Relaxed structures: Fm-3m Ir(111) on Fm-3m ZrO2(111)

7 cells of Ir(111) on 4 of ZrO2(111), with [3-1-2] along [10-1]; the film is strained by +0.2% and +0.2% in the plane and +0.0% along its normal. The learned potential PET-MAD placed the film on the substrate, for up to three pairs of terminations. DFT then relaxed up to 6 Å on each side of the interface, with the rest of the substrate held and the rest of the film rigid, and the same atoms of each slab alone.

The interface (Ir42O56Zr28), relaxed in r2SCAN+rVV10:
126
Lattice="7.1852 0 0 -3.5926 6.2226 0 0 0 46.08" pbc="T T F"
O 0.003 2.074 6.858
O 3.596 2.074 6.858
O -1.793 5.186 6.858
O 1.799 5.186 6.858
Zr 1.795 3.103 7.652
Zr 5.387 3.103 7.652
Zr -0.002 6.214 7.652
Zr 3.591 6.214 7.652
O 1.798 1.035 8.392
O 5.391 1.035 8.392
O 0.002 4.146 8.392
O 3.595 4.146 8.392
O -1.796 3.109 9.8
O 1.797 3.109 9.8
O -3.592 6.221 9.8
O 0.001 6.221 9.8
Zr 1.792 1.035 10.545
Zr 5.385 1.035 10.545
Zr -0.005 4.146 10.545
Zr 3.588 4.146 10.545
O 0.001 2.072 11.274
O 3.593 2.072 11.274
O -1.796 5.184 11.274
O 1.797 5.184 11.274
O 1.796 1.037 12.744
O 5.389 1.037 12.744
O 0 4.148 12.744
O 3.593 4.148 12.744
Zr 0 2.074 13.478
Zr 3.593 2.074 13.478
Zr -1.796 5.186 13.478
Zr 1.796 5.186 13.478
O 0 0 14.211
O 3.593 0 14.211
O -1.796 3.111 14.211
O 1.796 3.111 14.211
O 0 2.074 15.678
O 3.593 2.074 15.678
O -1.796 5.186 15.678
O 1.796 5.186 15.678
Zr 0 0 16.411
Zr 3.593 0 16.411
Zr -1.796 3.111 16.411
Zr 1.796 3.111 16.411
O 1.796 1.037 17.144
O 5.389 1.037 17.144
O 0 4.148 17.144
O 3.593 4.148 17.144
O 0 0 18.611
O 3.593 0 18.611
O -1.796 3.111 18.611
O 1.796 3.111 18.611
Zr 1.796 1.037 19.344
Zr 5.389 1.037 19.344
Zr 0 4.148 19.344
Zr 3.593 4.148 19.344
O 0 2.074 20.078
O 3.593 2.074 20.078
O -1.796 5.186 20.078
O 1.796 5.186 20.078
O 5.389 1.039 21.456
O 1.796 0.916 21.592
O -0.106 4.206 21.592
O 3.697 4.209 21.59
Zr 0.008 2.083 22.29
Zr 3.579 2.077 22.289
Zr -1.797 5.185 22.252
Zr 1.799 5.172 22.289
O 1.797 3.112 22.625
O 3.756 0.085 23.119
O 7.029 0.095 23.119
O 5.38 2.928 23.122
O -1.796 5.188 24.317
O 0.224 2.234 24.581
O 3.339 2.183 24.584
O 1.82 4.911 24.585
Zr 3.584 0.021 25.195
Zr -1.774 3.106 25.195
Zr 3.577 6.203 25.193
O 5.389 1.037 25.56
Zr 1.796 3.11 25.599
O 1.71 0.735 26.14
O 3.891 4.227 26.135
O -0.222 4.366 26.137
Ir 1.29 0.485 28.186
Ir 4.323 3.99 28.181
Ir -0.229 4.861 28.184
Ir 3.862 1.337 28.29
Ir -0.777 2.21 28.291
Ir 1.794 3.113 28.293
Ir 2.298 5.79 28.289
Ir -0.24 0.734 30.419
Ir 4.87 2.541 30.424
Ir -1.799 5.186 30.351
Ir 0.75 6.062 30.42
Ir 2.312 1.622 30.45
Ir 0.244 3.41 30.452
Ir 2.826 4.306 30.45
Ir 2.823 0.147 32.63
Ir 5.386 1.042 32.645
Ir 0.77 1.925 32.628
Ir 3.338 2.825 32.63
Ir -1.291 3.712 32.629
Ir 1.276 4.601 32.628
Ir 3.851 5.493 32.629
Ir 1.28 0.446 34.855
Ir 3.846 1.335 34.855
Ir -0.773 2.224 34.855
Ir 1.793 3.112 34.855
Ir 4.359 4.001 34.855
Ir -0.26 4.89 34.855
Ir 2.306 5.779 34.855
Ir -0.258 0.743 37.054
Ir 2.308 1.632 37.054
Ir 4.874 2.521 37.054
Ir 0.255 3.41 37.054
Ir 2.822 4.299 37.054
Ir -1.798 5.188 37.054
Ir 0.769 6.077 37.054
Ir 2.822 0.149 39.213
Ir 5.388 1.038 39.213
Ir 0.769 1.927 39.213
Ir 3.335 2.816 39.213
Ir -1.284 3.704 39.213
Ir 1.282 4.593 39.213
Ir 3.848 5.482 39.213

The strained slab of Fm-3m Ir(111) alone (Ir42), relaxed in r2SCAN+rVV10:
42
Lattice="7.1852 0 0 -3.5926 6.2226 0 0 0 24" pbc="T T F"
Ir 1.278 0.448 6.529
Ir 3.845 1.337 6.529
Ir -0.774 2.225 6.529
Ir 1.792 3.115 6.529
Ir 4.358 4.003 6.529
Ir -0.261 4.892 6.529
Ir 2.305 5.781 6.529
Ir -0.264 0.745 8.69
Ir 2.302 1.634 8.69
Ir 4.869 2.523 8.69
Ir 0.249 3.412 8.69
Ir 2.816 4.301 8.691
Ir -1.804 5.19 8.69
Ir 0.763 6.079 8.691
Ir 2.82 0.156 10.893
Ir 5.386 1.045 10.893
Ir 0.767 1.933 10.893
Ir 3.333 2.822 10.893
Ir -1.286 3.711 10.893
Ir 1.28 4.6 10.893
Ir 3.846 5.489 10.893
Ir 1.274 0.448 13.118
Ir 3.841 1.337 13.118
Ir -0.779 2.226 13.118
Ir 1.788 3.115 13.118
Ir 4.354 4.004 13.118
Ir -0.265 4.893 13.118
Ir 2.301 5.782 13.118
Ir -0.263 0.746 15.317
Ir 2.303 1.635 15.317
Ir 4.869 2.524 15.317
Ir 0.25 3.413 15.317
Ir 2.816 4.302 15.317
Ir -1.803 5.191 15.317
Ir 0.763 6.08 15.317
Ir 2.817 0.151 17.476
Ir 5.383 1.04 17.476
Ir 0.764 1.929 17.476
Ir 3.33 2.818 17.476
Ir -1.289 3.707 17.476
Ir 1.277 4.596 17.476
Ir 3.843 5.485 17.476
